Relaxed surfaces of GeSi2MgLiN5 (P21)

Miller indices refer to the conventional cell with roughly a = 5.4 Å, b = 4.9 Å, c = 8.3 Å, beta = 108.8°. A slab's termination, or an adsorbate's site, needn't be the most stable one. Unless it was free, the lattice is the bulk crystal's, which may come from another functional.

A (10-1) slab (4 Ge, 4 Li, 4 Mg, 20 N and 8 Si atoms), relaxed in r2SCAN:
40
Lattice="4.9105 0 0 0 8.2184 0 0 0 24.099" pbc="T T F"
Mg 0.029 6.287 7.2
N 2.924 6.325 7.302
N 0.786 4.508 7.867
Si 2.375 4.941 8.053
Li 0 1.308 8.283
N 2.928 1.263 8.44
N 0.584 7.663 8.514
Ge 2.408 7.745 8.574
N 3.234 3.93 9.135
Si 0.086 4.143 9.395
Si 2.507 2.365 9.618
N 0.757 2.602 9.961
N 3.027 7.025 10.138
Ge 4.852 7.086 10.148
N 0.442 5.337 10.553
Li 2.478 5.28 10.818
N 3.19 2.06 11.294
Si 0.056 1.754 11.351
N 0.441 0.116 11.452
Mg 2.501 8.174 11.682
Mg 0.046 4.685 12.417
N 2.896 4.524 12.647
Si 2.511 2.886 12.748
N 0.734 2.58 12.805
Li 0.023 7.579 13.281
N 2.897 7.521 13.546
N 0.572 5.834 13.961
Ge 2.397 5.772 13.951
N 3.212 2.038 14.138
Si 0.052 2.275 14.481
Si 2.541 0.496 14.704
N 0.779 0.71 14.964
Ge 4.864 5.113 15.525
N 3.039 5.195 15.585
N 0.472 3.377 15.659
Li 2.455 3.332 15.816
Si 4.83 7.918 16.046
N 3.241 0.132 16.232
N 0.469 6.533 16.797
Mg 2.484 6.571 16.899

A (100) slab (4 Ge, 4 Li, 4 Mg, 20 N and 8 Si atoms), relaxed in r2SCAN:
40
Lattice="4.9105 0 0 0 8.2316 0 0 0 23.9651" pbc="T T F"
Li 4.902 0.17 7.157
N 2.94 0.119 7.31
N 0.768 2.058 7.757
Si 2.331 1.521 7.901
Mg 0.067 5.037 8.151
N 2.917 5.153 8.348
N 0.587 6.945 8.432
Ge 2.418 6.977 8.49
N 3.204 2.475 9.102
Si 0.08 2.254 9.301
Si 2.518 4.065 9.589
N 0.741 3.852 9.876
N 3.035 7.535 10.117
Ge 4.853 7.52 10.062
N 0.437 1.063 10.466
Mg 2.507 1.093 10.796
N 3.204 4.342 11.218
Si 0.052 4.679 11.313
N 0.459 6.309 11.384
Li 2.483 6.417 11.602
Li 0.028 1.815 12.364
N 2.914 1.922 12.582
Si 2.507 3.553 12.653
N 0.749 3.889 12.747
Mg 0.051 7.139 13.169
N 2.893 7.169 13.499
N 0.58 0.697 13.848
Ge 2.397 0.711 13.903
N 3.196 4.379 14.089
Si 0.063 4.166 14.376
Si 2.535 5.977 14.664
N 0.749 5.757 14.863
N 3.042 1.287 15.533
Ge 4.873 1.255 15.475
N 0.462 3.079 15.617
Mg 2.523 3.195 15.814
Si 4.786 6.711 16.064
N 3.223 6.174 16.208
N 0.485 8.113 16.655
Li 2.447 8.062 16.808

A (20-1) slab (8 Ge, 8 Li, 8 Mg, 40 N and 16 Si atoms), relaxed in r2SCAN:
80
Lattice="4.9105 0 0 0 15.5234 0 0 0 26.2825" pbc="T T F"
Mg 0.039 6.077 7.291
Li 4.899 9.579 7.336
N 2.932 6.126 7.373
N 2.936 9.5 7.425
N 0.589 7.81 8.098
Ge 2.415 7.851 8.113
N 0.787 4.587 8.467
Si 2.38 5.031 8.512
Si 2.321 10.628 8.45
N 0.753 11.163 8.487
N 3.03 7.73 9.832
Ge 4.863 7.762 9.846
Mg 0.06 13.785 9.802
Li 4.907 1.657 9.899
N 3.24 4.425 9.854
N 3.196 11.085 9.895
Si 0.09 4.714 10.039
Si 0.073 10.825 10.017
N 2.914 13.848 10.042
N 2.925 1.661 10.093
N 0.433 9.331 10.737
N 0.584 15.481 10.684
Ge 2.414 0.025 10.767
Si 2.513 3.092 10.829
N 0.441 6.218 10.752
Si 2.513 12.434 10.878
Li 2.487 6.253 11.027
Mg 2.498 9.234 11.045
N 0.764 3.447 11.069
N 0.738 12.13 11.073
Ge 4.843 15.511 12.4
N 3.199 3.406 12.513
N 3.201 12.117 12.5
N 3.034 15.481 12.485
Si 0.064 3.113 12.665
Mg 0.053 6.248 12.734
Si 0.048 12.42 12.698
Li 0.02 9.342 12.759
N 2.903 6.2 13.012
N 2.912 9.363 12.997
N 0.448 1.583 13.27
N 0.457 13.943 13.285
Mg 2.509 1.535 13.548
Li 2.476 13.964 13.524
Si 2.519 4.669 13.617
Si 2.503 10.886 13.584
N 0.744 4.376 13.77
N 0.579 7.826 13.798
N 0.745 11.189 13.783
Ge 2.387 7.796 13.883
N 3.219 4.335 15.213
N 3.193 11.177 15.209
Mg 0.043 14.073 15.238
Li 0.031 1.53 15.255
Si 0.058 10.872 15.404
N 2.896 1.565 15.53
Si 0.058 4.691 15.453
Ge 4.869 7.758 15.516
N 2.888 13.975 15.546
N 3.039 7.825 15.599
Si 2.546 3.068 16.243
N 0.47 6.122 16.189
N 0.458 9.458 16.241
Si 2.528 12.481 16.266
Ge 2.407 0.021 16.436
N 0.785 3.358 16.429
Li 2.452 6.126 16.384
N 0.741 12.222 16.388
N 0.575 0.053 16.451
Mg 2.516 9.522 16.481
Si 4.835 2.751 17.77
N 3.242 3.195 17.816
N 3.209 12.143 17.795
Si 4.776 12.678 17.832
N 3.044 15.496 18.185
Ge 4.87 15.455 18.169
N 0.477 1.657 18.91
Li 2.444 13.727 18.947
N 0.481 13.806 18.857
Mg 2.494 1.705 18.992
